Relaxed structures from a DFT study of Zr on Ga's site at the coherent twin boundary on (111) in GaP (F-43m); a rotation twin

They can include metastable forms, forms that only their symmetry keeps from distorting, and reference structures, such as a clean host or a free molecule. Many lattices were held, and may come from another functional. Learned potentials proposed many of the starting structures, and made any amorphous part.

A periodic cell with the fault and a point defect at one site (143 Ga, 144 P and 1 Zr atoms, charge +1), relaxed in r2SCAN:
288
Lattice="11.5961 -6.695 0 0 13.3901 0 0 0 37.8991" pbc="T T T"
P 5.793 -3.345 2.339
P 9.662 -3.346 2.341
P 0 0 2.343
P 3.867 0 2.341
P 7.731 0 2.345
P 1.934 3.349 2.341
P 9.663 3.346 2.341
P 5.803 3.35 2.339
P 0 6.689 2.338
P 3.865 6.695 2.345
P 7.729 6.695 2.341
P 1.933 10.041 2.341
Ga 7.725 -4.46 3.111
Ga 1.935 -1.117 3.118
Ga 5.798 -1.115 3.126
Ga 9.663 -1.116 3.126
Ga 0 2.234 3.118
Ga 3.871 2.235 3.111
Ga 7.731 2.231 3.126
Ga 1.933 5.579 3.126
Ga 5.798 5.58 3.126
Ga 9.661 5.578 3.118
Ga 0 8.92 3.11
Ga 3.865 8.926 3.126
P 7.713 -4.454 5.482
P 1.939 -1.119 5.495
P 5.797 -1.116 5.5
P 9.663 -1.116 5.5
P 0 2.239 5.495
P 3.882 2.241 5.482
P 7.731 2.232 5.5
P 1.933 5.579 5.5
P 5.798 5.579 5.5
P 9.656 5.575 5.495
P 0 8.907 5.482
P 3.865 8.927 5.5
Ga 9.646 -5.569 6.228
Ga 1.949 1.126 6.228
Ga 0 11.139 6.228
Ga 3.871 -2.235 6.288
Ga 7.731 -2.227 6.285
Ga 5.802 1.112 6.285
Ga 9.659 1.114 6.285
Ga 0 4.471 6.288
Ga 3.864 4.468 6.285
Ga 7.724 4.46 6.288
Ga 1.937 7.809 6.285
Ga 5.794 7.808 6.285
P 9.551 -5.515 8.617
P 2.045 1.181 8.617
P -0.001 11.029 8.617
P 3.871 -2.235 8.661
P 7.715 -2.218 8.657
P 5.818 1.122 8.657
P 9.659 1.095 8.657
P 0 4.47 8.661
P 3.881 4.477 8.657
P 7.724 4.459 8.661
P 1.937 7.79 8.657
P 5.778 7.817 8.657
Ga 5.801 -3.35 9.47
Ga 9.646 -3.288 9.476
Zr 0 0.001 9.474
Ga 3.925 -0.015 9.477
Ga 7.73 0 9.471
Ga 5.794 3.345 9.47
Ga 9.621 3.303 9.477
Ga 1.95 3.407 9.477
Ga 0 6.699 9.47
Ga 3.865 6.695 9.471
Ga 7.671 6.68 9.477
Ga 1.975 9.998 9.477
P 5.798 -3.348 11.844
P 9.659 -3.337 11.848
P 3.875 -0.001 11.848
P 7.73 0 11.844
P 5.797 3.347 11.844
P 9.657 3.339 11.848
P 1.936 3.357 11.848
P 0 6.696 11.844
P 3.865 6.695 11.844
P 7.72 6.694 11.848
P 1.938 10.034 11.849
P 0 0 11.975
Ga 3.87 -2.235 12.648
Ga 7.722 -2.226 12.648
Ga 5.806 1.119 12.648
Ga 9.662 1.106 12.648
Ga -0.001 4.469 12.648
Ga 3.873 4.469 12.648
Ga 7.725 4.46 12.648
Ga 1.933 7.801 12.648
Ga 5.789 7.814 12.648
Ga 9.613 -5.55 12.677
Ga 1.982 1.144 12.677
Ga -0.001 11.101 12.677
P 9.654 -5.574 15.027
P 3.867 -2.233 15.005
P 7.728 -2.23 15.007
P 1.942 1.121 15.027
P 5.8 1.117 15.007
P 9.663 1.113 15.007
P 0 4.465 15.005
P 3.867 4.465 15.007
P 7.729 4.462 15.005
P 1.933 7.808 15.007
P 5.795 7.812 15.007
P 0 11.148 15.027
Ga 7.719 -4.457 15.81
Ga 1.938 -1.119 15.802
Ga 5.797 -1.113 15.801
Ga 9.661 -1.117 15.8
Ga 0 2.238 15.802
Ga 3.877 2.238 15.81
Ga 7.733 2.231 15.8
Ga 1.934 5.578 15.8
Ga 5.798 5.582 15.8
Ga 9.658 5.576 15.802
Ga 0 8.913 15.81
Ga 3.863 8.926 15.8
P 7.727 -4.461 18.167
P 1.933 -1.116 18.161
P 5.797 -1.115 18.16
P 9.663 -1.117 18.16
P 0 2.233 18.161
P 3.869 2.234 18.167
P 7.732 2.232 18.16
P 1.933 5.578 18.16
P 5.798 5.58 18.16
P 9.662 5.579 18.161
P 0 8.923 18.167
P 3.864 8.927 18.16
Ga 5.794 -3.345 18.954
Ga 9.662 -3.347 18.953
Ga 0 0 18.95
Ga 3.866 0 18.953
Ga 7.731 0 18.951
Ga 1.933 3.348 18.953
Ga 5.802 3.35 18.954
Ga 9.663 3.347 18.953
Ga 0 6.691 18.954
Ga 3.865 6.695 18.951
Ga 7.729 6.695 18.953
Ga 1.932 10.042 18.953
P 5.796 -3.346 21.314
P 9.663 -3.347 21.313
P 0 0 21.311
P 3.866 0.001 21.313
P 7.731 0 21.312
P 1.933 3.348 21.313
P 5.8 3.349 21.314
P 9.663 3.347 21.313
P 0 6.693 21.314
P 3.865 6.695 21.312
P 7.73 6.696 21.313
P 1.933 10.042 21.313
Ga 9.663 -5.579 22.101
Ga 3.864 -2.231 22.103
Ga 7.73 -2.231 22.102
Ga 1.932 1.116 22.101
Ga 5.798 1.116 22.102
Ga 9.663 1.115 22.102
Ga 0 4.462 22.103
Ga 3.866 4.464 22.102
Ga 7.732 4.464 22.103
Ga 1.933 7.81 22.102
Ga 5.797 7.811 22.102
Ga 0 11.159 22.101
P 9.663 -5.579 24.464
P 3.865 -2.231 24.465
P 7.73 -2.231 24.464
P 1.933 1.116 24.464
P 5.799 1.117 24.464
P 9.664 1.116 24.464
P 0 4.463 24.465
P 3.866 4.464 24.464
P 7.731 4.464 24.465
P 1.933 7.811 24.464
P 5.798 7.812 24.464
P 0 11.159 24.464
Ga 7.731 -4.463 25.251
Ga 1.932 -1.115 25.251
Ga 5.798 -1.115 25.252
Ga 9.663 -1.116 25.252
Ga 0 2.232 25.251
Ga 3.865 2.232 25.251
Ga 7.731 2.232 25.252
Ga 1.933 5.579 25.252
Ga 5.798 5.58 25.252
Ga 9.664 5.58 25.251
Ga 0 8.927 25.251
Ga 3.865 8.927 25.252
P 7.731 -4.463 27.614
P 1.933 -1.115 27.614
P 5.798 -1.115 27.615
P 9.663 -1.115 27.615
P 0 2.232 27.614
P 3.866 2.233 27.614
P 7.731 2.232 27.615
P 1.933 5.58 27.615
P 5.798 5.58 27.615
P 9.663 5.58 27.614
P 0 8.927 27.614
P 3.865 8.927 27.615
Ga 5.798 -3.347 28.406
Ga 9.663 -3.347 28.405
Ga 0 0 28.405
Ga 3.865 0.001 28.405
Ga 7.731 0.001 28.406
Ga 1.933 3.348 28.405
Ga 5.798 3.348 28.406
Ga 9.664 3.348 28.405
Ga 0 6.695 28.406
Ga 3.865 6.696 28.406
Ga 7.731 6.696 28.405
Ga 1.932 10.043 28.405
P 5.798 -3.347 30.784
P 9.663 -3.347 30.783
P 0 0.001 30.783
P 3.866 0.001 30.783
P 7.731 0.001 30.783
P 1.933 3.348 30.783
P 5.799 3.348 30.784
P 9.664 3.348 30.783
P 0 6.695 30.784
P 3.866 6.696 30.783
P 7.731 6.696 30.783
P 1.933 10.043 30.783
Ga 7.731 -4.463 31.57
Ga 1.933 -1.115 31.568
Ga 5.798 -1.115 31.569
Ga 9.663 -1.116 31.569
Ga 0 2.232 31.568
Ga 3.866 2.232 31.57
Ga 7.731 2.232 31.569
Ga 1.933 5.58 31.569
Ga 5.798 5.58 31.569
Ga 9.664 5.58 31.568
Ga 0 8.927 31.569
Ga 3.865 8.927 31.569
P 7.73 -4.463 33.936
P 1.932 -1.115 33.935
P 5.798 -1.115 33.936
P 9.663 -1.116 33.936
P 0 2.231 33.935
P 3.866 2.232 33.936
P 7.731 2.232 33.936
P 1.933 5.579 33.936
P 5.798 5.58 33.936
P 9.664 5.58 33.935
P 0 8.927 33.936
P 3.865 8.927 33.936
Ga 9.663 -5.579 34.717
Ga 3.865 -2.231 34.716
Ga 7.731 -2.231 34.718
Ga 1.933 1.116 34.718
Ga 5.799 1.116 34.718
Ga 9.663 1.116 34.718
Ga 0 4.463 34.716
Ga 3.865 4.464 34.718
Ga 7.732 4.464 34.716
Ga 1.933 7.811 34.718
Ga 5.798 7.811 34.718
Ga 0 11.158 34.717
P 9.663 -5.579 37.088
P 3.864 -2.231 37.086
P 7.73 -2.231 37.089
P 1.933 1.116 37.088
P 5.799 1.116 37.089
P 9.663 1.115 37.088
P 0 4.462 37.086
P 3.866 4.464 37.089
P 7.732 4.464 37.086
P 1.933 7.81 37.088
P 5.797 7.811 37.089
P 0 11.158 37.088
Ga 5.796 -3.346 37.866
Ga 9.663 -3.348 37.868
Ga 0 0 37.869
Ga 3.866 0 37.868
Ga 7.731 0 37.872
Ga 1.933 3.348 37.868
Ga 5.8 3.349 37.866
Ga 9.663 3.347 37.867
Ga 0 6.693 37.866
Ga 3.865 6.695 37.872
Ga 7.73 6.695 37.868
Ga 1.933 10.042 37.868

A periodic cell with the fault and a point defect at one site (143 Ga, 144 P and 1 Zr atoms, charge +1), relaxed in r2SCAN:
288
Lattice="11.5961 -6.695 0 0 13.3901 0 0 0 37.8991" pbc="T T T"
P 9.661 -3.352 2.348
P 3.861 -0.004 2.348
P 7.726 -0.003 2.346
P 11.592 -0.005 2.346
P 1.929 3.344 2.348
P 5.793 3.343 2.348
P 9.66 3.344 2.346
P 3.861 6.69 2.346
P 7.727 6.692 2.346
P 11.592 6.691 2.349
P 1.929 10.04 2.348
P 5.793 10.039 2.345
Ga 11.594 -4.467 3.131
Ga 5.795 -1.119 3.128
Ga 9.658 -1.119 3.126
Ga 3.86 2.227 3.131
Ga 7.728 2.229 3.126
Ga 11.592 2.227 3.126
Ga 1.929 5.576 3.128
Ga 5.795 5.576 3.127
Ga 9.659 5.575 3.128
Ga 3.861 8.922 3.126
Ga 7.726 8.924 3.126
Ga 1.929 12.272 3.131
P 11.592 -4.468 5.506
P 5.794 -1.12 5.501
P 9.655 -1.118 5.498
P 3.86 2.227 5.506
P 7.73 2.23 5.498
P 11.591 2.223 5.498
P 1.928 5.575 5.501
P 5.797 5.577 5.498
P 9.658 5.575 5.501
P 3.86 8.918 5.497
P 7.722 8.925 5.498
P 1.928 12.271 5.506
Ga 7.726 -2.235 6.284
Ga 11.587 -2.232 6.275
Ga 1.928 1.112 6.29
Ga 5.799 1.114 6.275
Ga 9.658 1.112 6.283
Ga 3.865 4.463 6.275
Ga 7.727 4.46 6.285
Ga 11.59 4.453 6.275
Ga 1.928 7.807 6.284
Ga 5.793 7.807 6.283
Ga 9.653 7.809 6.275
Ga 3.862 11.149 6.274
P 11.577 -2.225 8.648
P 5.81 1.12 8.647
P 11.591 4.443 8.647
P 3.876 4.47 8.647
P 9.644 7.816 8.647
P 3.862 11.138 8.647
P 7.725 -2.233 8.657
P 1.929 1.113 8.68
P 9.659 1.113 8.654
P 7.729 4.462 8.657
P 1.929 7.806 8.657
P 5.794 7.808 8.654
Ga 9.654 -3.347 9.449
Ga 3.892 -0.021 9.397
Ga 11.59 0.004 9.449
Ga 5.799 3.348 9.448
Ga 1.929 3.38 9.397
Ga 3.864 6.699 9.45
Ga 11.562 6.675 9.398
Ga 1.929 10.034 9.449
Ga 5.799 10.035 9.449
Ga 7.733 -0.004 9.45
Ga 9.655 3.34 9.451
Ga 7.721 6.691 9.451
P 9.654 -3.344 11.833
P 4.003 -0.082 11.79
P 7.753 -0.007 11.833
P 11.587 0.024 11.832
P 9.644 3.328 11.833
P 5.803 3.351 11.832
P 1.931 3.509 11.79
P 11.453 6.613 11.79
P 3.87 6.719 11.833
P 7.704 6.687 11.834
P 1.93 10.033 11.832
P 5.814 10.023 11.832
Zr 1.93 1.115 12.545
Ga 7.724 -2.23 12.64
Ga 11.543 -2.182 12.65
Ga 5.864 1.133 12.649
Ga 9.661 1.114 12.644
Ga 11.576 4.394 12.65
Ga 3.914 4.513 12.649
Ga 7.733 4.465 12.64
Ga 1.93 7.805 12.64
Ga 5.796 7.809 12.644
Ga 9.593 7.828 12.65
Ga 3.882 11.089 12.649
P 7.731 -2.232 15.001
P 11.592 -2.222 15.007
P 5.807 1.115 15.006
P 9.662 1.116 15.005
P 3.869 4.473 15.006
P 7.729 4.463 15.002
P 11.589 4.455 15.007
P 1.932 7.813 15.001
P 5.797 7.812 15.005
P 9.652 7.81 15.007
P 3.87 11.152 15.006
P 1.932 1.116 15.071
Ga 7.722 -4.46 15.804
Ga 11.56 -4.443 15.818
Ga 5.803 -1.118 15.8
Ga 9.655 -1.111 15.804
Ga 7.738 2.235 15.805
Ga 11.594 2.223 15.804
Ga 3.9 2.253 15.818
Ga 1.932 5.586 15.8
Ga 5.804 5.585 15.804
Ga 9.656 5.576 15.8
Ga 3.865 8.919 15.804
Ga 1.932 12.234 15.818
P 7.73 -4.46 18.163
P 11.591 -4.458 18.17
P 5.801 -1.115 18.159
P 9.663 -1.113 18.163
P 3.873 2.237 18.171
P 7.734 2.234 18.163
P 1.934 5.583 18.159
P 5.801 5.583 18.163
P 9.663 5.58 18.159
P 0.001 8.927 18.163
P 3.866 8.927 18.162
P 1.934 12.269 18.17
Ga 5.797 -3.346 18.956
Ga 9.656 -3.341 18.961
Ga 3.87 0 18.953
Ga 7.731 0.003 18.956
Ga 9.666 3.349 18.956
Ga 1.933 3.354 18.953
Ga 5.808 3.354 18.961
Ga 0 6.695 18.956
Ga 3.867 6.696 18.956
Ga 7.732 6.698 18.956
Ga 11.593 6.695 18.952
Ga 1.933 10.035 18.961
P 5.802 -3.343 21.315
P 9.666 -3.343 21.319
P 0.004 0.004 21.312
P 3.869 0.004 21.312
P 7.734 0.004 21.315
P 1.936 3.352 21.312
P 5.803 3.352 21.319
P 9.667 3.352 21.315
P 0.004 6.699 21.315
P 3.869 6.699 21.315
P 7.735 6.699 21.315
P 1.936 10.045 21.319
Ga 9.667 -5.576 22.106
Ga 3.869 -2.227 22.106
Ga 7.733 -2.227 22.108
Ga 1.937 1.12 22.103
Ga 5.802 1.119 22.106
Ga 9.667 1.12 22.106
Ga 0.004 4.468 22.106
Ga 3.868 4.468 22.106
Ga 7.736 4.468 22.108
Ga 1.936 7.814 22.108
Ga 5.802 7.815 22.106
Ga 0.003 11.163 22.106
P 9.668 -5.575 24.467
P 3.87 -2.227 24.467
P 7.735 -2.227 24.468
P 1.937 1.12 24.465
P 5.802 1.12 24.467
P 9.668 1.12 24.467
P 0.005 4.467 24.467
P 3.869 4.468 24.467
P 7.735 4.468 24.469
P 1.937 7.815 24.468
P 5.803 7.815 24.467
P 0.005 11.163 24.467
Ga 7.735 -4.46 25.256
Ga 1.937 -1.111 25.255
Ga 5.802 -1.111 25.257
Ga 9.668 -1.112 25.256
Ga 0.005 2.236 25.256
Ga 3.869 2.236 25.255
Ga 7.735 2.235 25.256
Ga 1.937 5.583 25.257
Ga 5.802 5.584 25.256
Ga 9.668 5.583 25.257
Ga 0.004 8.931 25.256
Ga 3.87 8.931 25.256
P 7.734 -4.461 27.617
P 1.936 -1.113 27.617
P 5.801 -1.113 27.618
P 9.667 -1.113 27.617
P 0.004 2.234 27.617
P 3.868 2.234 27.617
P 7.734 2.234 27.617
P 1.936 5.582 27.618
P 5.801 5.582 27.617
P 9.667 5.582 27.618
P 0.003 8.93 27.617
P 3.869 8.93 27.617
Ga 5.801 -3.345 28.411
Ga 9.667 -3.345 28.41
Ga 0.003 0.003 28.411
Ga 3.868 0.003 28.411
Ga 7.734 0.002 28.41
Ga 1.936 3.35 28.411
Ga 5.801 3.35 28.411
Ga 9.666 3.35 28.41
Ga 0.003 6.698 28.411
Ga 3.868 6.698 28.41
Ga 7.733 6.697 28.41
Ga 1.935 10.045 28.41
P 5.8 -3.347 30.787
P 9.666 -3.347 30.786
P 0.002 0.001 30.787
P 3.868 0.001 30.787
P 7.733 0.001 30.787
P 1.935 3.349 30.787
P 5.8 3.349 30.787
P 9.665 3.349 30.787
P 0.002 6.696 30.787
P 3.867 6.696 30.787
P 7.733 6.696 30.787
P 1.935 10.044 30.786
Ga 7.733 -4.462 31.575
Ga 1.935 -1.115 31.575
Ga 5.8 -1.115 31.575
Ga 9.666 -1.115 31.575
Ga 0.002 2.233 31.575
Ga 3.867 2.233 31.575
Ga 7.733 2.233 31.575
Ga 1.935 5.581 31.575
Ga 5.8 5.58 31.575
Ga 9.665 5.58 31.575
Ga 0.002 8.928 31.575
Ga 3.867 8.928 31.574
P 7.731 -4.464 33.94
P 1.932 -1.116 33.94
P 5.798 -1.117 33.94
P 9.664 -1.117 33.94
P 0 2.231 33.94
P 3.865 2.231 33.94
P 7.73 2.231 33.94
P 1.932 5.579 33.94
P 5.798 5.578 33.94
P 9.663 5.578 33.94
P 0 8.926 33.94
P 3.865 8.926 33.94
Ga 9.663 -5.58 34.724
Ga 3.865 -2.232 34.724
Ga 7.731 -2.232 34.724
Ga 1.933 1.115 34.724
Ga 5.798 1.115 34.724
Ga 9.663 1.115 34.724
Ga 0 4.462 34.724
Ga 3.865 4.463 34.724
Ga 7.731 4.463 34.724
Ga 1.933 7.811 34.724
Ga 5.798 7.81 34.724
Ga 0 11.158 34.724
P 7.73 -2.234 37.093
P 11.595 -2.234 37.093
P 1.931 1.114 37.093
P 5.796 1.114 37.093
P 9.661 1.114 37.092
P 3.863 4.461 37.093
P 7.728 4.461 37.093
P 11.594 4.462 37.093
P 1.931 7.81 37.093
P 5.796 7.809 37.092
P 9.662 7.809 37.093
P 3.863 11.157 37.092
Ga 9.662 -3.35 37.876
Ga 3.863 -0.002 37.876
Ga 7.729 -0.002 37.875
Ga 11.595 -0.002 37.874
Ga 1.931 3.345 37.877
Ga 5.796 3.345 37.876
Ga 9.662 3.346 37.875
Ga 3.863 6.693 37.875
Ga 7.729 6.693 37.875
Ga 11.595 6.694 37.877
Ga 1.931 10.042 37.876
Ga 5.796 10.041 37.874

A periodic cell with the fault and a point defect at one site (143 Ga, 144 P and 1 Zr atoms, charge +1), relaxed in r2SCAN:
288
Lattice="11.5961 -6.695 0 0 13.3901 0 0 0 37.8991" pbc="T T T"
P 9.64 -3.336 2.326
P 3.867 -0.002 2.338
P 7.726 0.002 2.345
P 11.59 0.002 2.345
P 9.658 3.348 2.345
P 1.927 3.357 2.339
P 5.81 3.359 2.326
P 3.86 6.697 2.345
P 7.724 6.697 2.345
P 11.584 6.692 2.338
P 1.927 10.024 2.326
P 5.793 10.044 2.345
Ga 11.574 -4.452 3.071
Ga 5.799 -1.118 3.132
Ga 9.659 -1.11 3.131
Ga 3.878 2.244 3.072
Ga 7.728 2.23 3.132
Ga 11.587 2.232 3.132
Ga 1.927 5.588 3.132
Ga 5.792 5.585 3.132
Ga 9.651 5.577 3.132
Ga 3.864 8.927 3.132
Ga 7.722 8.925 3.132
Ga 1.927 12.256 3.071
P 11.477 -4.396 5.459
P 5.802 -1.119 5.506
P 9.645 -1.101 5.504
P 7.745 2.238 5.504
P 11.587 2.214 5.505
P 3.977 2.3 5.46
P 1.929 5.59 5.506
P 5.808 5.594 5.504
P 9.651 5.576 5.506
P 3.866 8.909 5.504
P 7.708 8.933 5.505
P 1.929 12.142 5.459
Ga 7.732 -2.233 6.31
Ga 11.578 -2.171 6.317
Zr 1.929 1.117 6.301
Ga 5.852 1.099 6.318
Ga 9.659 1.117 6.31
Ga 11.548 4.423 6.317
Ga 3.876 4.524 6.317
Ga 7.722 4.462 6.31
Ga 1.929 7.818 6.31
Ga 5.794 7.812 6.31
Ga 9.601 7.795 6.317
Ga 3.906 11.117 6.317
P 7.729 -2.231 8.672
P 11.589 -2.224 8.677
P 5.805 1.118 8.678
P 9.662 1.116 8.672
P 3.87 4.47 8.678
P 7.73 4.464 8.673
P 11.592 4.455 8.677
P 1.932 7.81 8.672
P 5.797 7.811 8.672
P 9.654 7.813 8.678
P 3.867 11.15 8.677
P 1.931 1.116 8.806
Ga 9.657 -3.344 9.48
Ga 3.91 -0.026 9.511
Ga 7.738 -0.002 9.479
Ga 11.594 0.009 9.479
Ga 9.656 3.342 9.479
Ga 1.932 3.4 9.512
Ga 5.803 3.351 9.48
Ga 3.866 6.704 9.479
Ga 7.722 6.693 9.479
Ga 11.55 6.669 9.511
Ga 1.932 10.036 9.48
Ga 5.804 10.037 9.479
P 5.802 -3.35 11.85
P 7.735 -0.002 11.85
P 9.662 3.345 11.85
P 0.001 6.697 11.85
P 3.867 6.697 11.85
P 9.665 -3.349 11.85
P 3.876 -0.007 11.872
P 5.799 3.346 11.851
P 1.934 3.358 11.872
P 7.73 6.693 11.85
P 11.588 6.689 11.872
P 1.934 10.041 11.85
Ga 7.732 -2.233 12.647
Ga 1.934 1.115 12.644
Ga 9.665 1.115 12.647
Ga 7.732 4.462 12.647
Ga 1.934 7.81 12.647
Ga 5.799 7.81 12.647
Ga 11.589 -2.226 12.653
Ga 5.81 1.118 12.653
Ga 3.874 4.47 12.653
Ga 11.595 4.452 12.653
Ga 9.654 7.813 12.653
Ga 3.869 11.147 12.653
P 9.665 -5.58 15.009
P 7.734 -2.234 15.005
P 1.936 1.114 15.002
P 5.804 1.116 15.01
P 9.667 1.114 15.006
P 0.002 4.463 15.009
P 3.871 4.463 15.009
P 7.734 4.462 15.005
P 1.936 7.809 15.005
P 5.802 7.81 15.006
P 0.003 11.155 15.009
P 3.869 11.154 15.009
Ga 7.733 -4.464 15.799
Ga 1.937 -1.118 15.796
Ga 5.802 -1.117 15.797
Ga 9.664 -1.117 15.799
Ga 0.003 2.231 15.796
Ga 3.868 2.23 15.796
Ga 7.737 2.231 15.799
Ga 1.937 5.578 15.797
Ga 5.804 5.579 15.799
Ga 9.666 5.577 15.797
Ga 0.003 8.923 15.799
Ga 3.868 8.922 15.799
P 7.735 -4.465 18.159
P 1.938 -1.117 18.156
P 5.803 -1.117 18.157
P 9.668 -1.118 18.159
P 0.005 2.23 18.156
P 3.87 2.23 18.156
P 7.736 2.23 18.159
P 1.938 5.577 18.157
P 5.803 5.578 18.159
P 9.668 5.577 18.157
P 0.005 8.925 18.159
P 3.87 8.924 18.159
Ga 5.802 -3.349 18.947
Ga 9.668 -3.35 18.947
Ga 0.005 -0.002 18.946
Ga 3.87 -0.002 18.946
Ga 7.735 -0.002 18.948
Ga 1.937 3.346 18.946
Ga 5.803 3.346 18.946
Ga 9.668 3.346 18.948
Ga 0.005 6.693 18.947
Ga 3.87 6.693 18.948
Ga 7.736 6.693 18.948
Ga 1.937 10.041 18.947
P 5.803 -3.349 21.309
P 9.669 -3.35 21.309
P 0.005 -0.002 21.308
P 3.87 -0.002 21.308
P 7.736 -0.002 21.309
P 1.938 3.346 21.308
P 5.803 3.345 21.308
P 9.668 3.346 21.309
P 0.005 6.693 21.309
P 3.87 6.693 21.309
P 7.736 6.693 21.309
P 1.938 10.041 21.309
Ga 9.668 -5.581 22.096
Ga 3.87 -2.233 22.096
Ga 7.736 -2.234 22.096
Ga 1.937 1.114 22.096
Ga 5.803 1.114 22.096
Ga 9.668 1.114 22.096
Ga 0.005 4.461 22.096
Ga 3.87 4.461 22.096
Ga 7.735 4.461 22.096
Ga 1.937 7.809 22.096
Ga 5.803 7.809 22.096
Ga 0.005 11.157 22.096
P 9.668 -5.581 24.46
P 3.869 -2.233 24.46
P 7.735 -2.233 24.46
P 1.937 1.114 24.46
P 5.802 1.114 24.46
P 9.668 1.114 24.46
P 0.004 4.462 24.46
P 3.869 4.462 24.46
P 7.734 4.462 24.46
P 1.937 7.81 24.46
P 5.802 7.81 24.46
P 0.004 11.157 24.46
Ga 7.735 -4.465 25.245
Ga 1.937 -1.117 25.246
Ga 5.802 -1.117 25.245
Ga 9.667 -1.118 25.245
Ga 0.004 2.231 25.246
Ga 3.869 2.23 25.246
Ga 7.735 2.23 25.245
Ga 1.937 5.578 25.246
Ga 5.802 5.578 25.245
Ga 9.667 5.577 25.245
Ga 0.004 8.926 25.245
Ga 3.869 8.925 25.245
P 7.733 -4.464 27.61
P 1.934 -1.117 27.61
P 5.8 -1.116 27.61
P 9.665 -1.117 27.61
P 0.002 2.231 27.611
P 3.867 2.231 27.61
P 7.732 2.231 27.61
P 1.935 5.578 27.61
P 5.8 5.578 27.61
P 9.665 5.578 27.61
P 0.002 8.926 27.61
P 3.867 8.926 27.61
Ga 5.799 -3.349 28.399
Ga 9.665 -3.348 28.4
Ga 0.001 -0.001 28.399
Ga 3.867 -0.001 28.4
Ga 7.732 -0.001 28.4
Ga 1.934 3.347 28.4
Ga 5.799 3.347 28.399
Ga 9.665 3.346 28.4
Ga 0.001 6.694 28.399
Ga 3.867 6.694 28.4
Ga 7.732 6.694 28.4
Ga 1.934 10.042 28.4
P 5.797 -3.348 30.779
P 9.663 -3.347 30.78
P 0 0 30.779
P 3.864 0 30.779
P 7.73 0 30.779
P 1.932 3.347 30.779
P 5.797 3.348 30.78
P 9.663 3.348 30.779
P -0.001 6.695 30.779
P 3.865 6.695 30.779
P 7.73 6.695 30.779
P 1.932 10.043 30.78
Ga 7.73 -4.463 31.564
Ga 1.932 -1.115 31.564
Ga 5.797 -1.115 31.562
Ga 9.663 -1.115 31.564
Ga -0.001 2.232 31.564
Ga 3.865 2.232 31.564
Ga 7.73 2.232 31.564
Ga 1.932 5.579 31.562
Ga 5.797 5.58 31.564
Ga 9.663 5.58 31.562
Ga -0.001 8.927 31.564
Ga 3.865 8.927 31.564
P 11.593 -4.463 33.933
P 1.929 -1.115 33.933
P 5.793 -1.114 33.93
P 9.659 -1.114 33.933
P 3.862 2.233 33.933
P 7.728 2.233 33.932
P 11.592 2.231 33.932
P 1.929 5.578 33.93
P 5.795 5.581 33.932
P 9.661 5.581 33.93
P 3.862 8.927 33.933
P 7.726 8.928 33.932
Ga 7.725 -2.229 34.71
Ga 11.592 -2.231 34.712
Ga 1.929 1.117 34.714
Ga 5.795 1.117 34.712
Ga 9.66 1.117 34.716
Ga 3.862 4.465 34.712
Ga 7.73 4.466 34.711
Ga 11.592 4.463 34.712
Ga 1.929 7.809 34.711
Ga 5.794 7.812 34.716
Ga 9.659 7.812 34.712
Ga 3.862 11.159 34.712
P 7.719 -2.227 37.081
P 11.589 -2.23 37.084
P 1.927 1.117 37.087
P 5.794 1.118 37.084
P 9.658 1.117 37.089
P 3.861 4.466 37.084
P 7.732 4.468 37.081
P 11.59 4.462 37.084
P 1.927 7.805 37.082
P 5.793 7.812 37.089
P 9.656 7.813 37.084
P 3.86 11.158 37.084
Ga 9.651 -3.342 37.854
Ga 3.863 0 37.861
Ga 7.725 0.002 37.87
Ga 11.59 0.001 37.87
Ga 9.659 3.348 37.87
Ga 1.928 3.352 37.861
Ga 5.799 3.353 37.854
Ga 3.861 6.696 37.87
Ga 7.725 6.697 37.87
Ga 11.588 6.695 37.86
Ga 1.927 10.036 37.854
Ga 5.792 10.044 37.87
